Relaxed crystal structures

Tl2SrO4 (Pnma), relaxed in r2SCAN:
{"group": "Pnma", "cell": {"a": 10.08, "b": 3.431, "c": 11.771}, "sites": [["Tl", "4c", 0.0769, 0.25, 0.3907], ["Tl", "4c", 0.0789, 0.25, 0.8917], ["Sr", "4c", 0.246, 0.25, 0.1513], ["O", "4c", 0.0866, 0.25, 0.5744], ["O", "4c", 0.2883, 0.25, 0.8209], ["O", "4c", 0.3748, 0.25, 0.5233], ["O", "4c", 0.4816, 0.25, 0.2794]]}
